Relaxed point defects in MgSnAsP (I212121)

Each is one defect in a periodic cell, named by the atoms that it adds and removes. Nearby atoms may have rearranged, and its site needn't be the most stable one. Unless it was free, the lattice is the bulk crystal's, which may come from another functional.

Ga in place of one Sn atom (As32GaMg32P32Sn31, charge -1), relaxed in r2SCAN+rVV10:
128
Lattice="-11.8681 0 11.6742 11.8681 0 11.6742 0 12.0213 11.6742" pbc="T T T"
As -1.438 0.004 2.94
Sn -2.92 1.529 4.449
Sn 2.921 1.475 4.45
Mg -0.03 4.468 4.517
P -4.449 0.047 5.832
P 1.419 0.114 5.927
P -1.419 2.889 5.926
Mg 2.933 4.461 7.232
Sn -5.92 1.5 7.28
Ga 0 1.501 7.253
As -1.434 0.083 8.66
As 1.434 2.919 8.662
As -4.403 3.013 8.756
As -1.523 6.002 8.764
Sn -5.931 4.5 10.236
Sn 0.026 4.456 10.184
Sn 5.93 4.508 10.24
Sn 0.004 10.517 10.244
Mg -8.897 1.499 10.307
Mg -2.925 1.464 10.255
Mg 2.927 1.541 10.258
Mg 8.899 1.504 10.308
Mg -2.962 7.509 10.308
Mg 2.968 7.506 10.307
P -1.488 3.046 11.655
P 4.444 3.044 11.67
P -7.42 3.052 11.681
P 1.475 5.944 11.655
P -4.45 5.959 11.678
P -1.486 9.066 11.682
Mg -5.936 1.496 13.042
Mg 0.001 1.502 13.016
Mg 5.938 1.508 13.043
Mg 0.008 7.505 13.028
Sn -8.908 4.495 13.134
Sn -2.955 4.498 13.106
Sn 2.964 4.51 13.106
Sn 8.902 4.507 13.134
Sn -2.959 10.529 13.134
Sn 2.968 10.519 13.134
As -7.395 0.019 14.61
As -1.441 0.006 14.587
As 4.488 0 14.591
As -10.429 2.999 14.615
As -4.487 3.003 14.591
As 1.443 2.998 14.587
As 7.396 2.986 14.61
As -7.382 6.018 14.594
As -1.445 6.016 14.59
As 4.486 6.015 14.592
As -4.485 9.005 14.594
As 1.431 9.015 14.604
Sn -2.968 1.498 16.07
Sn 2.97 1.506 16.07
Mg -5.94 4.505 16.142
Mg 0.002 4.509 16.137
Mg 5.941 4.506 16.136
Sn -8.909 7.508 16.083
Sn -2.959 7.515 16.082
Sn 2.965 7.516 16.074
Sn 8.904 7.511 16.074
Mg -5.928 10.519 16.141
Mg 5.927 10.522 16.138
Mg 0.03 10.557 16.191
P -4.455 0.049 17.515
P 1.484 0.048 17.511
P -7.419 2.956 17.508
P -1.482 2.956 17.511
P 4.456 2.956 17.513
P -10.386 6.047 17.52
P -4.453 6.057 17.511
P 1.481 6.058 17.514
P 7.423 6.053 17.518
P -7.414 8.966 17.511
P -1.482 8.977 17.518
P 4.446 8.974 17.518
Mg -2.969 4.506 18.875
Mg 2.97 4.509 18.873
Mg 8.94 4.483 18.854
Mg 2.928 10.544 18.857
Mg -2.933 10.563 18.903
Sn -5.947 1.505 18.957
Sn 0.001 1.502 18.957
Sn -5.934 7.512 18.96
Sn 0.003 7.523 18.959
Sn 5.934 7.513 18.955
Sn 11.866 7.503 18.959
As -4.415 3.009 20.432
As 1.523 3.011 20.434
As -7.462 5.996 20.423
As -1.522 6.005 20.431
As 4.413 6.006 20.435
As -10.346 9.02 20.431
As -4.405 9.029 20.422
As 1.523 9.022 20.44
As 7.456 9.019 20.436
As -7.451 12.016 20.43
As 4.403 12.013 20.433
Sn -0.003 4.509 21.918
Sn -5.928 10.518 21.913
Sn 5.932 10.525 21.912
Sn -0.026 10.568 21.858
Mg -2.966 7.521 21.98
Mg 2.964 7.515 21.983
P -1.474 9.081 23.331
P -4.442 11.982 23.342
P 1.489 11.977 23.33
P -1.486 3.052 23.357
P -4.445 5.961 23.353
P 1.487 5.958 23.357
P -7.421 9.066 23.352
P 4.451 9.065 23.352
P -10.381 11.975 23.357
P 7.421 11.973 23.356
Mg 0.001 1.502 24.728
Mg -5.933 7.514 24.712
Mg -0.007 7.52 24.703
Mg 5.934 7.511 24.711
Sn -2.963 10.517 24.781
Sn 2.956 10.526 24.78
As -1.43 6.011 26.279
As -4.485 9.013 26.267
As 1.447 9.008 26.265
Mg 0 10.516 27.812
P -1.48 8.968 29.188
Mg -2.969 10.517 30.548
Mg 2.971 10.518 30.549
As -1.521 12.014 32.109

Ga in place of one Sn atom (As32GaMg32P32Sn31, charge +1), relaxed in r2SCAN+rVV10:
128
Lattice="-11.8681 0 11.6742 11.8681 0 11.6742 0 12.0213 11.6742" pbc="T T T"
P 1.475 0.051 5.744
P -1.487 2.956 5.747
P -4.404 0.089 5.86
Ga -0.001 1.509 6.735
Sn 5.949 1.47 7.281
Sn -0.014 7.491 7.294
As -4.415 3.03 8.735
As -1.547 5.969 8.746
As -0.919 0.623 8.913
As 0.934 2.385 8.915
Sn 5.947 4.49 10.217
Sn -0.005 10.506 10.226
Mg 2.981 1.405 10.328
Mg -8.902 1.502 10.288
Mg 8.907 1.486 10.293
Mg -2.973 1.593 10.319
Sn -0.134 4.42 10.279
Mg -2.978 7.499 10.298
Mg 2.946 7.486 10.286
P 4.417 3.042 11.615
P 1.463 5.877 11.599
P -7.418 3.057 11.653
P -4.461 5.967 11.683
P -1.491 9.048 11.658
P -1.571 3.06 11.817
Mg -5.91 1.498 12.977
Mg 5.912 1.49 12.991
Mg -0.012 7.458 12.979
Mg 0.006 1.493 13.07
Sn 2.957 4.484 13.098
Sn -3.041 4.545 13.21
As -10.42 3 14.549
As 7.35 3.007 14.535
As 1.441 8.959 14.531
As 4.545 0.008 14.638
As -4.541 2.97 14.633
As 1.454 2.997 14.606
As -7.371 5.987 14.603
As -1.45 6.037 14.625
As 4.483 6.007 14.559
As -4.496 9.019 14.603
As -1.451 12.017 14.552
Sn -8.896 1.473 15.984
Sn 8.894 1.518 15.993
Sn -2.965 1.494 16.078
Sn 2.974 1.49 16.081
Mg 0.001 4.506 16.148
Mg 5.931 4.508 16.115
Mg 11.842 4.52 16.06
Sn -8.906 7.447 16.098
Sn 2.971 7.51 16.053
Sn 8.898 7.511 16.053
Sn -2.964 7.551 16.093
Mg 0.018 10.497 16.063
Mg 5.936 10.512 16.112
Mg -5.967 4.484 16.185
Mg -5.9 10.515 16.191
P -4.451 0.027 17.498
P 1.486 0.037 17.511
P -7.461 2.892 17.529
P -1.479 2.95 17.509
P 4.46 2.96 17.5
P -10.426 5.988 17.542
P -4.446 6.06 17.504
P 1.484 6.069 17.507
P 7.412 6.055 17.488
P -7.423 8.937 17.506
P -1.441 9.009 17.535
P 4.446 8.975 17.487
Mg -8.887 4.464 18.835
Mg 8.905 4.489 18.826
Mg -3.009 10.496 18.819
Mg 2.949 10.547 18.825
Mg -2.959 4.504 18.861
Mg 2.969 4.507 18.858
Sn -5.942 7.491 18.939
Sn 5.929 7.516 18.933
Sn 0.003 1.494 18.95
Sn 5.928 1.517 18.957
Sn 0.018 7.515 18.971
As -4.4 2.997 20.412
As 1.526 3.01 20.415
As -7.476 5.964 20.426
As -1.517 6.003 20.418
As 4.407 6.011 20.411
As -10.351 9.004 20.42
As -4.407 9.016 20.427
As 1.55 9.048 20.413
As 7.457 9.008 20.414
As -7.462 12.011 20.409
As 4.416 11.99 20.41
Sn 0.007 4.505 21.898
Sn 5.929 4.522 21.901
Sn -5.945 10.514 21.888
Sn 5.936 10.497 21.903
Sn 0.138 10.595 21.948
Mg -2.942 7.517 21.965
Mg 2.976 7.518 21.969
P -1.487 3.053 23.327
P -4.448 5.964 23.315
P 1.489 5.967 23.329
P -7.419 9.043 23.312
P -1.464 9.142 23.268
P -10.378 11.96 23.325
P -4.41 11.97 23.275
P 7.416 11.958 23.33
P 4.464 9.042 23.357
P 1.578 11.947 23.49
Mg 0.008 7.556 24.649
Mg 0.001 1.495 24.674
Mg -5.932 7.506 24.683
Mg 5.934 7.503 24.728
Sn -2.965 4.514 24.761
Sn 2.972 4.513 24.771
Sn -8.903 10.494 24.757
Sn -2.955 10.533 24.768
Sn 8.894 10.502 24.774
Sn 3.044 10.459 24.887
As -1.447 6.059 26.202
As -4.481 9.012 26.231
As -7.352 12.006 26.199
As 1.452 8.964 26.3
As -1.443 12.009 26.278
Mg 0.009 10.5 27.824
P -1.478 8.945 29.183
Mg -2.962 10.503 30.535
Mg 2.963 10.499 30.535
As -1.522 12.002 32.091
